Relaxed structures from a DFT study of O2 adsorbed on Ir(111) precovered with 3.1 acac per nm²

They can include metastable forms and reference structures, such as a clean host or a free molecule. Learned potentials proposed many of the starting structures, and made any amorphous part.

A slab (C25H35Ir150O10), relaxed in rev-vdW-DF2 with the first 100 atoms held:
220
Lattice="13.643 0 0 -6.8215 11.8152 0 0 0 30" pbc="T T F"
Ir 1.364 0.788 6
Ir 4.093 0.788 6
Ir 6.821 0.788 6
Ir 9.55 0.788 6
Ir 12.279 0.788 6
Ir 0 3.151 6
Ir 2.729 3.151 6
Ir 5.457 3.151 6
Ir 8.186 3.151 6
Ir 10.914 3.151 6
Ir -1.364 5.514 6
Ir 1.364 5.514 6
Ir 4.093 5.514 6
Ir 6.822 5.514 6
Ir 9.55 5.514 6
Ir -2.729 7.877 6
Ir 0 7.877 6
Ir 2.729 7.877 6
Ir 5.457 7.877 6
Ir 8.186 7.877 6
Ir -4.093 10.24 6
Ir -1.364 10.24 6
Ir 1.364 10.24 6
Ir 4.093 10.24 6
Ir 6.822 10.24 6
Ir 0 0 8.228
Ir 2.729 0 8.228
Ir 5.457 0 8.228
Ir 8.186 0 8.228
Ir 10.914 0 8.228
Ir -1.364 2.363 8.228
Ir 1.364 2.363 8.228
Ir 4.093 2.363 8.228
Ir 6.822 2.363 8.228
Ir 9.55 2.363 8.228
Ir -2.729 4.726 8.228
Ir 0 4.726 8.228
Ir 2.729 4.726 8.228
Ir 5.457 4.726 8.228
Ir 8.186 4.726 8.228
Ir -4.093 7.089 8.228
Ir -1.364 7.089 8.228
Ir 1.364 7.089 8.228
Ir 4.093 7.089 8.228
Ir 6.821 7.089 8.228
Ir -5.457 9.452 8.228
Ir -2.729 9.452 8.228
Ir 0 9.452 8.228
Ir 2.729 9.452 8.228
Ir 5.457 9.452 8.228
Ir 0 1.575 10.456
Ir 2.729 1.575 10.456
Ir 5.457 1.575 10.456
Ir 8.186 1.575 10.456
Ir 10.914 1.575 10.456
Ir -1.364 3.938 10.456
Ir 1.364 3.938 10.456
Ir 4.093 3.938 10.456
Ir 6.822 3.938 10.456
Ir 9.55 3.938 10.456
Ir -2.729 6.301 10.456
Ir 0 6.301 10.456
Ir 2.729 6.301 10.456
Ir 5.457 6.301 10.456
Ir 8.186 6.301 10.456
Ir -4.093 8.665 10.456
Ir -1.364 8.665 10.456
Ir 1.364 8.665 10.456
Ir 4.093 8.665 10.456
Ir 6.821 8.665 10.456
Ir -5.457 11.027 10.456
Ir -2.729 11.027 10.456
Ir 0 11.027 10.456
Ir 2.729 11.027 10.456
Ir 5.457 11.027 10.456
Ir 1.364 0.788 12.684
Ir 4.093 0.788 12.684
Ir 6.821 0.788 12.684
Ir 9.55 0.788 12.684
Ir 12.279 0.788 12.684
Ir 0 3.151 12.684
Ir 2.729 3.151 12.684
Ir 5.457 3.151 12.684
Ir 8.186 3.151 12.684
Ir 10.914 3.151 12.684
Ir -1.364 5.514 12.684
Ir 1.364 5.514 12.684
Ir 4.093 5.514 12.684
Ir 6.822 5.514 12.684
Ir 9.55 5.514 12.684
Ir -2.729 7.877 12.684
Ir 0 7.877 12.684
Ir 2.729 7.877 12.684
Ir 5.457 7.877 12.684
Ir 8.186 7.877 12.684
Ir -4.093 10.24 12.684
Ir -1.364 10.24 12.684
Ir 1.364 10.24 12.684
Ir 4.093 10.24 12.684
Ir 6.822 10.24 12.684
Ir 0.003 0.01 14.89
Ir 2.732 0.008 14.903
Ir 5.46 0.004 14.911
Ir 8.187 0 14.907
Ir -1.359 2.363 14.896
Ir 1.362 2.368 14.895
Ir 4.077 2.369 14.931
Ir 6.83 2.399 14.933
Ir 9.559 2.38 14.897
Ir -2.73 4.727 14.896
Ir -0.024 4.724 14.931
Ir 5.43 4.716 14.947
Ir 8.186 4.734 14.947
Ir 2.722 4.757 14.939
Ir -1.365 7.105 14.922
Ir 1.339 7.076 14.937
Ir 4.076 7.105 14.938
Ir 6.811 7.081 14.9
Ir 9.534 7.078 14.894
Ir 5.449 9.442 14.894
Ir 8.171 9.44 14.881
Ir -2.723 9.461 14.903
Ir -0.01 9.468 14.922
Ir 2.719 9.451 14.9
Ir 4.083 11.803 14.898
Ir -4.096 8.673 17.028
Ir -5.469 10.973 17.049
Ir 2.744 1.501 17.092
Ir 10.926 1.517 17.061
Ir 5.481 1.602 17.061
Ir 8.233 1.575 17.078
Ir -1.361 3.843 17.077
Ir 1.354 3.936 17.088
Ir 4.057 3.912 17.149
Ir -2.735 6.313 17.087
Ir -0.033 6.285 17.125
Ir 2.717 6.341 17.133
Ir 5.447 6.298 17.089
Ir 8.239 6.322 17.094
Ir -1.363 8.68 17.119
Ir 1.353 8.674 17.091
Ir 4.158 8.71 17.084
Ir -2.725 11.019 17.14
Ir 5.505 11.038 17.055
Ir 0.034 11.065 17.101
Ir 0.051 1.557 17.197
Ir 6.837 3.932 17.165
Ir 9.598 3.926 17.213
Ir 6.842 8.625 17.205
Ir 2.741 11.002 17.224
O -1.831 3.66 19.049
O 2.237 1.315 19.064
C 1.007 1.955 19.13
C 1.284 3.489 19.127
C 10.595 4.324 19.137
C -2.743 5.851 19.123
C 5.78 6.556 19.132
O 8.136 6.871 19.077
C 6.948 7.584 19.138
C 1.699 8.918 19.133
O 4.053 9.205 19.059
C 2.878 9.94 19.141
O -0.338 6.231 19.242
O 3.685 3.906 19.276
O 6.648 4.278 19.274
O 2.564 6.641 19.259
O -1.635 8.747 19.279
C -2.549 10.975 19.301
O -0.16 11.298 19.252
C -1.313 11.755 19.539
H 0.454 4.01 19.626
H -3.555 6.392 19.632
H 4.903 6.995 19.63
H 0.821 9.347 19.639
H -3.42 11.486 19.725
C 2.565 3.778 19.827
C 6.187 5.303 19.827
C -1.447 6.094 19.811
C 2.122 7.671 19.822
C -2.437 9.591 19.768
H 0.008 0.324 20.118
H 9.547 2.729 20.139
H 7.726 9.353 20.097
H 3.787 11.618 20.137
H 4.462 1.689 20.234
H 6.258 1.855 20.178
C 0.144 1.408 20.253
H -0.838 1.901 20.257
C 9.758 3.799 20.288
C 6.933 8.611 20.257
H 5.964 9.127 20.279
C 2.925 10.95 20.275
H 2.003 11.545 20.301
C 5.42 1.177 20.389
H 8.808 4.342 20.354
H -3.83 8.271 20.72
C -3.23 9.16 20.971
H 0.637 1.575 21.232
H 10.309 3.913 21.241
H 7.105 8.115 21.233
H 3.044 10.429 21.245
C 2.545 3.83 21.329
C 6.129 5.274 21.329
C -1.41 6.048 21.314
C 2.123 7.662 21.325
H -3.892 9.955 21.334
H 5.476 0.861 21.45
H -1.193 5.004 21.604
H 2.509 2.791 21.701
H 6.136 4.242 21.703
H 1.639 4.334 21.691
H 3.446 4.312 21.725
H 5.253 5.824 21.701
H 7.027 5.793 21.71
H 2.112 6.638 21.718
H -0.609 6.688 21.704
H 1.284 8.245 21.727
H 3.054 8.156 21.657
H -2.375 6.324 21.755
H -2.529 8.881 21.776
